Relaxed structures from a DFT study of the aqueous equilibrium [RuF(OH)3(H2O)2] ⇌ [RuF(OH)4(H2O)]⁻ + H⁺

They can include metastable forms and fragments. Learned potentials proposed many of the starting structures.

A dissolved species (1 F, 7 H, 5 O and 1 Ru atoms, triplet), relaxed in B3LYP-D4 in a continuum of water:
14
pbc="F F F"
Ru 0.284 -0.13 -0.244
F 1.098 -1.906 -0.256
O 1.869 0.659 -1.007
O -0.61 1.538 0.061
O -0.416 -0.325 -2.022
O -1.406 -1.129 0.663
O 1.165 0.121 1.692
H 1.77 0.695 -1.974
H -0.969 1.918 -0.758
H -1.315 -0.693 -2.008
H -2.233 -1.07 0.154
H -1.625 -0.804 1.553
H 1.844 0.817 1.731
H 0.544 0.309 2.416

A dissolved species (1 F, 7 H, 5 O and 1 Ru atoms, triplet), relaxed in B3LYP-D4 in a continuum of water:
14
pbc="F F F"
Ru -0.08 -0.07 -0.388
F 0.348 -1.701 -1.377
O -1.97 -0.285 -0.641
O 2.035 0.225 -0.204
O -0.056 -1.364 1.348
O -0.285 1.426 0.792
O -0.03 0.984 -2.001
H -2.368 -0.79 0.087
H 2.364 1.029 -0.643
H 2.381 0.253 0.705
H -0.871 -1.341 1.878
H 0.667 -1.174 1.972
H -1.202 1.744 0.824
H -0.933 1.064 -2.353

A dissolved species (1 F, 7 H, 5 O and 1 Ru atoms, triplet), relaxed in B3LYP-D4 in a continuum of water:
14
pbc="F F F"
Ru -0.351 -0.105 -0.078
F -0.919 -0.933 -1.754
O 1.413 0.458 -1.222
O -1.916 -0.728 0.855
O 0.531 0.606 1.467
O -1.278 1.533 -0.455
O 0.582 -1.978 0.384
H 0.204 -2.432 1.157
H -2.612 -0.051 0.792
H 1.242 1.152 -1.882
H -0.696 2.166 -0.909
H 0.139 1.443 1.764
H 1.542 -1.944 0.532
H 2.118 0.812 -0.653

A dissolved species (1 F, 5 H, 4 O and 1 Ru atoms, singlet), relaxed in B3LYP-D4 in a continuum of water:
11
pbc="F F F"
Ru 0.195 0.001 -0.112
F 1.893 0.639 -0.94
O 0.803 0.539 1.548
O -0.759 1.177 -1.171
O -1.609 -0.714 0.76
O 0.565 -1.703 -0.723
H -1.651 -0.574 1.723
H -2.407 -0.285 0.403
H 1.695 0.931 1.457
H -0.139 1.681 -1.736
H 1.415 -1.693 -1.208

A dissolved species (1 F, 7 H, 5 O and 1 Ru atoms, singlet), relaxed in B3LYP-D4 in a continuum of water:
14
pbc="F F F"
Ru -0.326 -0.282 -0.382
F -0.732 0.191 -2.284
O -1.374 -1.797 -0.567
O 1.409 -0.88 -0.862
O -1.543 1.025 0.256
O 0.951 1.621 -0.258
O 0.072 -0.838 1.629
H 1.558 -0.721 -1.812
H -1.389 -2.308 0.264
H 0.633 2.207 0.449
H -1.914 1.522 -0.495
H 1.02 -0.963 1.813
H 1.87 1.404 -0.029
H -0.236 -0.182 2.279

A dissolved species (1 F, 5 H, 4 O and 1 Ru atoms, singlet), relaxed in B3LYP-D4 in a continuum of water:
11
pbc="F F F"
Ru 0.271 0.148 -0.237
F 1.602 0.608 -1.651
O -1.145 -0.332 1.271
O -1.072 0.155 -1.507
O 0.688 1.703 0.675
O 1.197 -1.411 0.115
H -2.049 -0.445 0.929
H 1.989 -1.447 -0.458
H -0.692 0.403 -2.373
H 0.153 1.775 1.49
H -0.941 -1.157 1.747

A dissolved species (1 F, 5 H, 4 O and 1 Ru atoms, singlet), relaxed in B3LYP-D4 in a continuum of water:
11
pbc="F F F"
Ru 0.281 0.121 -0.239
F 1.871 0.824 -1.218
O 1.013 0.697 1.361
O -0.803 1.254 -1.217
O -1.455 -0.66 0.713
O 0.657 -1.576 -0.866
H -1.276 -1.394 1.325
H -1.953 -0.004 1.23
H 0.43 0.487 2.116
H -0.243 1.796 -1.808
H 1.478 -1.544 -1.398

A dissolved species (1 F, 7 H, 5 O and 1 Ru atoms, triplet), relaxed in B3LYP-D4 in a continuum of water:
14
pbc="F F F"
Ru -0.355 -0.093 -0.094
F -0.931 -0.932 -1.761
O 1.404 0.457 -1.238
O -1.918 -0.709 0.845
O 0.517 0.626 1.454
O -1.292 1.54 -0.477
O 0.583 -1.962 0.373
H 0.196 -2.421 1.14
H -2.618 -0.038 0.766
H 1.317 1.29 -1.734
H -0.714 2.185 -0.916
H 0.071 1.419 1.795
H 1.541 -1.927 0.534
H 2.198 0.566 -0.686

A dissolved species (1 F, 7 H, 5 O and 1 Ru atoms, triplet), relaxed in B3LYP-D4 in a continuum of water:
14
pbc="F F F"
Ru -0.352 -0.112 -0.073
F -0.924 -0.949 -1.742
O 1.397 0.463 -1.235
O -1.906 -0.746 0.873
O 0.533 0.614 1.464
O -1.292 1.519 -0.445
O 0.6 -1.973 0.394
H 0.221 -2.433 1.163
H -2.606 -0.073 0.816
H 1.208 1.144 -1.904
H -0.715 2.156 -0.898
H 0.179 1.483 1.713
H 1.559 -1.931 0.548
H 2.098 0.839 -0.675

A dissolved species with 12 outer waters (1 F, 31 H, 17 O and 1 Ru atoms, triplet), relaxed in B3LYP-D4 in a continuum of water:
50
pbc="F F F"
Ru -1.145 -0.705 -1.301
F -1.713 -1.54 -2.99
O 0.737 -0.457 -2.22
O -2.87 -1.062 -0.476
O -0.428 0.058 0.305
O -1.773 1.034 -1.893
O -0.515 -2.61 -0.679
H -0.985 -2.88 0.159
H -3.425 -0.265 -0.475
H 1.028 0.5 -2.265
H -1.04 1.573 -2.237
H -0.357 -0.556 1.077
H 0.468 -2.601 -0.511
H 1.416 -0.961 -1.698
O -1.295 0.85 3.983
H -0.743 1.455 4.501
H -1.555 1.363 3.182
O 4.037 -3.839 -1.334
H 4.804 -3.405 -1.74
H 4.412 -4.363 -0.608
O 2.539 -0.664 1.79
H 2.416 0.253 1.442
H 3.388 -0.664 2.257
O 1.311 2.123 -2.151
H 1.581 2.127 -1.199
H 2.078 2.449 -2.645
O -2.037 -2.812 1.507
H -1.395 -2.301 2.047
H -2.539 -2.131 1.004
O 0.462 3.654 1.971
H 0.627 3.655 2.926
H -0.396 3.171 1.86
O -1.73 2.073 1.556
H -1.284 1.346 1.05
H -2.482 2.334 0.974
O 2.086 -2.078 -0.545
H 2.815 -2.695 -0.793
H 2.348 -1.637 0.298
O 1.723 1.651 0.514
H 0.921 1.076 0.4
H 1.401 2.393 1.079
O -1.108 0.005 -5.154
H -1.328 -0.552 -4.377
H -0.706 0.798 -4.768
O -0.041 -1.254 2.714
H 0.917 -1.091 2.569
H -0.384 -0.495 3.244
O -3.59 2.421 -0.455
H -2.945 1.954 -1.05
H -3.708 3.301 -0.844

A dissolved species (1 F, 6 H, 5 O and 1 Ru atoms, charge -1, triplet), relaxed in B3LYP-D4 in a continuum of water:
13
pbc="F F F"
Ru 0.32 0.249 -0.327
F 2.207 0.137 -1.013
O 1.047 1.021 1.328
O -0.235 -0.802 -1.888
O -1.518 0.421 0.31
O 0.107 1.965 -1.214
O 0.635 -1.69 0.655
H 0.335 1.314 1.918
H -1.202 -0.855 -1.949
H -1.761 -0.332 0.872
H -0.803 2.273 -1.065
H -0.195 -2.155 0.857
H 1.063 -1.547 1.517

A dissolved species (1 F, 6 H, 5 O and 1 Ru atoms, charge -1, triplet), relaxed in B3LYP-D4 in a continuum of water:
13
pbc="F F F"
Ru 0.154 -0.136 0.492
F 0.27 -1.74 1.702
O -1.662 0.154 1.174
O 1.833 -0.731 -0.335
O 1.018 0.94 1.859
O 0.074 1.46 -0.631
O -0.814 -1.412 -1.022
H 1.087 1.851 1.528
H 2.184 -0.06 -0.941
H -2.028 0.992 0.849
H -0.207 -1.57 -1.766
H -0.311 1.246 -1.496
H -1.599 -0.993 -1.414

A dissolved species (1 F, 6 H, 5 O and 1 Ru atoms, charge -1, triplet), relaxed in B3LYP-D4 in a continuum of water:
13
pbc="F F F"
Ru -0.159 -0.359 0.349
F 0.587 -1.537 1.799
O -0.948 0.769 -1.037
O -1.958 -0.877 0.87
O -0.055 1.139 1.617
O 0.082 -1.857 -0.894
O 1.901 0.191 -0.183
H -0.257 1.257 -1.513
H -2.586 -0.443 0.268
H -0.473 1.935 1.255
H -0.294 -1.654 -1.765
H 2.173 0.962 0.345
H 1.987 0.474 -1.11

A dissolved species (1 F, 6 H, 5 O and 1 Ru atoms, charge -1, triplet), relaxed in B3LYP-D4 in a continuum of water:
13
pbc="F F F"
Ru 0.295 0.245 0.208
F 0.601 0.492 2.185
O 1.367 -1.395 0.311
O 1.81 1.409 -0.143
O 0.038 0.071 -1.717
O -1.021 1.7 0.29
O -1.407 -1.074 0.675
H 1.61 -1.711 -0.574
H 1.894 1.518 -1.105
H -0.691 -0.543 -1.906
H -1.039 2.064 1.19
H -2.221 -0.795 0.221
H -1.236 -1.98 0.366

A dissolved species (1 F, 6 H, 5 O and 1 Ru atoms, charge -1, triplet), relaxed in B3LYP-D4 in a continuum of water:
13
pbc="F F F"
Ru 0.042 0.245 0.062
F -0.235 1.646 1.425
O -1.715 0.675 -0.765
O 0.882 1.522 -1.133
O 1.735 -0.297 0.956
O -0.992 -1.057 1.445
O 0.249 -1.254 -1.145
H -1.59 1.33 -1.47
H 1.84 1.559 -0.977
H 2.514 0.126 0.562
H -0.45 -1.806 1.748
H -1.804 -1.449 1.082
H -0.476 -1.24 -1.79

A dissolved species (1 F, 6 H, 5 O and 1 Ru atoms, charge -1, triplet), relaxed in B3LYP-D4 in a continuum of water:
13
pbc="F F F"
Ru 0 -0.149 0.326
F -0.917 0.611 1.901
O 1.765 0.14 1.191
O -0.1 -1.935 1.071
O 0.916 -0.698 -1.29
O -1.758 -0.471 -0.559
O 0.102 1.899 -0.368
H 2.032 -0.66 1.67
H -0.93 -2.342 0.77
H 0.257 -0.976 -1.946
H -2.042 0.308 -1.061
H 1.013 2.22 -0.484
H -0.34 2.052 -1.221

A dissolved species (1 F, 4 H, 4 O and 1 Ru atoms, charge -1, singlet), relaxed in B3LYP-D4 in a continuum of water:
10
pbc="F F F"
Ru 0.228 0.085 0.247
F 1.439 0.064 1.919
O 1.688 0.269 -0.877
O -0.35 -1.608 0.747
O -0.675 1.587 0.849
O -0.959 0.126 -1.408
H 1.36 0.243 -1.799
H -1.46 -0.701 -1.461
H 0.12 -1.844 1.571
H -1.392 1.779 0.212

A dissolved species (1 F, 6 H, 5 O and 1 Ru atoms, charge -1, singlet), relaxed in B3LYP-D4 in a continuum of water:
13
pbc="F F F"
Ru 0.244 -0.195 -0.273
F 1.1 -0.647 1.561
O -0.407 0.112 -2.124
O 1.063 1.503 0.039
O -1.036 -1.504 0.272
O 1.657 -1.238 -1.02
O -1.506 1.082 0.375
H 2.206 -1.562 -0.284
H -0.631 -2.037 0.979
H -1.204 0.665 -2.104
H 1.753 1.377 0.715
H -2.065 0.589 0.998
H -1.176 1.853 0.866

A dissolved species (1 F, 4 H, 4 O and 1 Ru atoms, charge -1, singlet), relaxed in B3LYP-D4 in a continuum of water:
10
pbc="F F F"
Ru -0.098 -0.095 0.06
F -1.8 -0.33 1.204
O -0.79 -1.381 -1.082
O -0.551 1.692 -0.152
O 0.989 -0.607 1.471
O 1.58 0.093 -1.082
H -1.354 1.869 0.377
H 1.912 -0.576 1.146
H 1.743 1.035 -1.243
H -1.632 -1.7 -0.699

A dissolved species (1 F, 6 H, 5 O and 1 Ru atoms, charge -1, singlet), relaxed in B3LYP-D4 in a continuum of water:
13
pbc="F F F"
Ru -0.544 -0.256 -0.227
F -1.326 -0.638 -2.101
O 0.117 0.071 1.677
O -0.926 1.605 -0.347
O 0.65 -1.735 -0.324
O -2.08 -0.975 0.546
O 1.293 0.605 -1.327
H 0.996 0.474 1.643
H -0.773 2.007 0.528
H 1.054 -1.863 0.554
H -2.008 -0.934 1.518
H 1.452 1.525 -1.059
H 2.095 0.115 -1.08

A dissolved species (1 F, 4 H, 4 O and 1 Ru atoms, charge -1, singlet), relaxed in B3LYP-D4 in a continuum of water:
10
pbc="F F F"
Ru 0.11 -0.031 0.008
F -1.468 0.638 1.152
O 0.057 1.607 -0.864
O 1.097 -0.222 1.574
O 1.715 -0.701 -1.043
O -1 -1.401 -0.572
H 0.539 0.049 2.33
H -1.869 -1.301 -0.137
H -0.658 2.146 -0.471
H 1.476 -0.784 -1.977

A dissolved species (1 F, 4 H, 4 O and 1 Ru atoms, charge -1, singlet), relaxed in B3LYP-D4 in a continuum of water:
10
pbc="F F F"
Ru -0.496 -0.183 -0.083
F -2.489 -0.714 -0.185
O -0.975 1.405 0.756
O -0.106 -1.687 0.926
O -0.346 -0.248 -1.93
O 1.492 0.263 -0.053
H -0.199 1.959 0.962
H 0.852 -1.676 1.124
H 0.567 -0.004 -2.179
H 1.7 0.884 0.661

A dissolved species (1 F, 4 H, 4 O and 1 Ru atoms, charge -1, singlet), relaxed in B3LYP-D4 in a continuum of water:
10
pbc="F F F"
Ru -0.091 0.061 0.101
F -1.832 -0.112 1.195
O -0.865 -1.025 -1.19
O -0.368 1.895 0.081
O 0.9 -0.706 1.465
O 1.627 0.287 -0.971
H -1.167 2.088 0.611
H 1.831 -0.733 1.165
H 1.71 -0.451 -1.592
H -1.744 -1.303 -0.866

A dissolved species with 12 outer waters (1 F, 30 H, 17 O and 1 Ru atoms, charge -1, triplet), relaxed in B3LYP-D4 in a continuum of water:
49
pbc="F F F"
Ru -0.064 1.058 0.437
F -0.29 2.912 0.995
O -1.974 1.036 -0.173
O 0.461 1.611 -1.366
O 1.807 1.091 1.135
O -0.707 0.517 2.37
O 0.155 -0.834 0.001
H -2.106 1.708 -0.869
H 1.438 1.646 -1.462
H 2.412 1.516 0.505
H -0.126 -0.137 2.863
H -1.625 0.129 2.33
H -0.552 -1.125 -0.606
O -3.201 -0.309 1.801
H -2.987 0.247 1.011
H -3.126 -1.231 1.46
O 0.751 -1.304 3.649
H 1.66 -1.186 3.282
H 0.396 -2.047 3.111
O 3.082 -0.968 2.228
H 3.855 -0.594 2.676
H 2.642 -0.192 1.777
O -2.31 -1.201 -1.657
H -2.31 -0.354 -1.138
H -1.67 -1.022 -2.378
O 2.58 -1.344 -1.113
H 3.118 -1.659 -0.37
H 1.687 -1.176 -0.712
O -0.316 -0.108 -3.3
H 0.47 -0.512 -3.696
H 0.016 0.502 -2.583
O -0.178 -2.953 1.631
H 0.04 -2.177 1.048
H 0.4 -3.672 1.336
O 3.251 1.293 -1.481
H 3.706 1.448 -2.322
H 3.111 0.314 -1.425
O -1.661 3.062 -2.313
H -1.925 2.566 -3.118
H -0.795 2.666 -2.062
O -2.782 -2.822 0.595
H -1.897 -3.003 0.982
H -2.582 -2.392 -0.265
O -2.214 1.414 -4.558
H -1.529 0.795 -4.208
H -3.054 0.943 -4.446
O 1.932 2.184 3.628
H 1.128 1.858 4.058
H 1.884 1.807 2.713

A dissolved species with 12 outer waters (1 F, 30 H, 17 O and 1 Ru atoms, charge -1, triplet), relaxed in B3LYP-D4 in a continuum of water:
49
pbc="F F F"
Ru -0.346 -0.43 0.387
F -0.83 0.818 1.887
O -2.172 -0.206 -0.376
O 0.228 1.086 -0.71
O 1.456 -0.67 1.173
O -0.984 -1.955 1.689
O 0.055 -1.727 -0.974
H -2.186 0.56 -0.972
H 1.167 1.29 -0.504
H 2.064 0.014 0.828
H -0.541 -2.843 1.558
H -1.97 -2.1 1.782
H -0.676 -1.766 -1.612
O 2.955 1.454 -0.05
H 2.846 2.366 0.31
H 3.196 1.535 -1.002
O 2.649 -3.022 0.82
H 2.762 -2.987 -0.153
H 2.235 -2.132 1.016
O 3.37 1.388 -2.794
H 3.567 2.236 -3.219
H 2.444 1.172 -3.07
O -3.614 -2.139 2.061
H -3.931 -2.136 1.127
H -3.655 -1.195 2.346
O -4.072 -2.007 -0.66
H -4.881 -1.553 -0.939
H -3.365 -1.295 -0.63
O 0.294 -4.259 1.295
H 0.374 -4.795 2.099
H 1.208 -3.904 1.123
O -3.343 0.515 2.844
H -2.44 0.668 2.485
H -3.913 1.122 2.348
O 0.746 0.689 -3.32
H 0.449 0.8 -2.377
H 0.264 1.367 -3.816
O -1.25 3.301 -0.91
H -0.704 2.467 -0.901
H -0.837 3.867 -1.579
O -0.28 3.478 1.705
H -0.667 3.606 0.81
H -0.421 2.519 1.863
O 2.51 -2.335 -1.929
H 1.591 -2.085 -1.654
H 2.391 -3.004 -2.619
O 2.392 3.85 1.191
H 1.425 3.735 1.388
H 2.44 4.644 0.639
